Relaxed crystal structures

SrCu3Hf4O12 (Im-3), relaxed in r2SCAN+U:
{"group": "Im-3", "cell": {"a": 7.763}, "sites": [["Sr", "2a", 0, 0, 0], ["Cu", "6b", 0, 0.5, 0.5], ["Hf", "8c", 0.25, 0.25, 0.25], ["O", "24g", 0, 0.171, 0.3088]]}
